Relaxed crystal structures

CaGd2B6C3 (R-3m), relaxed in r2SCAN:
{"group": "R-3m", "cell": {"a": 6.598, "c": 11.154}, "sites": [["Ca", "3a", 0, 0, 0], ["Gd", "6c", 0, 0, 0.3065], ["B", "18g", 0.2759, 0, 0.5], ["C", "9d", 0.5, 0, 0.5]]}

BC4 (R-3m), relaxed in PBE:
{"group": "R-3m", "cell": {"a": 2.561, "c": 32.054}, "sites": [["C", "6c", 0, 0, 0.0252], ["C", "6c", 0, 0, 0.3731], ["B", "6c", 0, 0, 0.4241], ["C", "6c", 0, 0, 0.222], ["C", "6c", 0, 0, 0.1753]]}

TiW4C5 (R-3m), relaxed in PBE:
{"group": "R-3m", "cell": {"a": 2.968, "c": 40.657}, "sites": [["Ti", "3a", 0, 0, 0], ["C", "6c", 0, 0, 0.365], ["W", "6c", 0, 0, 0.2696], ["C", "6c", 0, 0, 0.4322], ["W", "6c", 0, 0, 0.2004], ["C", "3b", 0, 0, 0.5]]}

TaW4C5 (R-3m), no spin, relaxed in r2SCAN:
{"group": "R-3m", "cell": {"a": 2.983, "c": 40.818}, "sites": [["Ta", "3a", 0, 0, 0], ["C", "6c", 0, 0, 0.3664], ["W", "6c", 0, 0, 0.2683], ["C", "6c", 0, 0, 0.4328], ["W", "6c", 0, 0, 0.2], ["C", "3b", 0, 0, 0.5]]}

W4Re2C5 (R-3m), relaxed in r2SCAN:
{"group": "R-3m", "cell": {"a": 2.896, "c": 48.566}, "sites": [["C", "3a", 0, 0, 0], ["W", "6c", 0, 0, 0.3049], ["C", "6c", 0, 0, 0.0579], ["W", "6c", 0, 0, 0.2466], ["C", "6c", 0, 0, 0.1167], ["Re", "6c", 0, 0, 0.1888]]}

W4Re2BC4 (R-3m), no spin, relaxed in r2SCAN:
{"group": "R-3m", "cell": {"a": 2.909, "c": 48.744}, "sites": [["B", "3a", 0, 0, 0], ["W", "6c", 0, 0, 0.3051], ["C", "6c", 0, 0, 0.0587], ["W", "6c", 0, 0, 0.2465], ["C", "6c", 0, 0, 0.1171], ["Re", "6c", 0, 0, 0.1888]]}

TiW5C6 (R-3m), relaxed in r2SCAN:
{"group": "R-3m", "cell": {"a": 2.943, "c": 49.572}, "sites": [["Ti", "3a", 0, 0, 0], ["C", "6c", 0, 0, 0.3074], ["W", "6c", 0, 0, 0.3856], ["C", "6c", 0, 0, 0.252], ["W", "6c", 0, 0, 0.4427], ["C", "6c", 0, 0, 0.1956], ["W", "3b", 0, 0, 0.5]]}

TiW2Re2C4 (R-3m), no spin, relaxed in r2SCAN:
{"group": "R-3m", "cell": {"a": 2.907, "c": 39.897}, "sites": [["Ti", "3a", 0, 0, 0], ["C", "6c", 0, 0, 0.2981], ["W", "6c", 0, 0, 0.0693], ["C", "6c", 0, 0, 0.2272], ["Re", "6c", 0, 0, 0.1397]]}

W5AlC6 (R-3m), relaxed in PBE:
{"group": "R-3m", "cell": {"a": 2.938, "c": 49.798}, "sites": [["Al", "3a", 0, 0, 0], ["C", "6c", 0, 0, 0.3076], ["W", "6c", 0, 0, 0.3855], ["C", "6c", 0, 0, 0.2519], ["W", "6c", 0, 0, 0.4426], ["C", "6c", 0, 0, 0.1956], ["W", "3b", 0, 0, 0.5]]}

W4ReAlC6 (R-3m), no spin, relaxed in r2SCAN:
{"group": "R-3m", "cell": {"a": 2.917, "c": 49.494}, "sites": [["Al", "3a", 0, 0, 0], ["C", "6c", 0, 0, 0.3075], ["W", "6c", 0, 0, 0.3857], ["C", "6c", 0, 0, 0.2515], ["W", "6c", 0, 0, 0.4431], ["C", "6c", 0, 0, 0.1949], ["Re", "3b", 0, 0, 0.5]]}
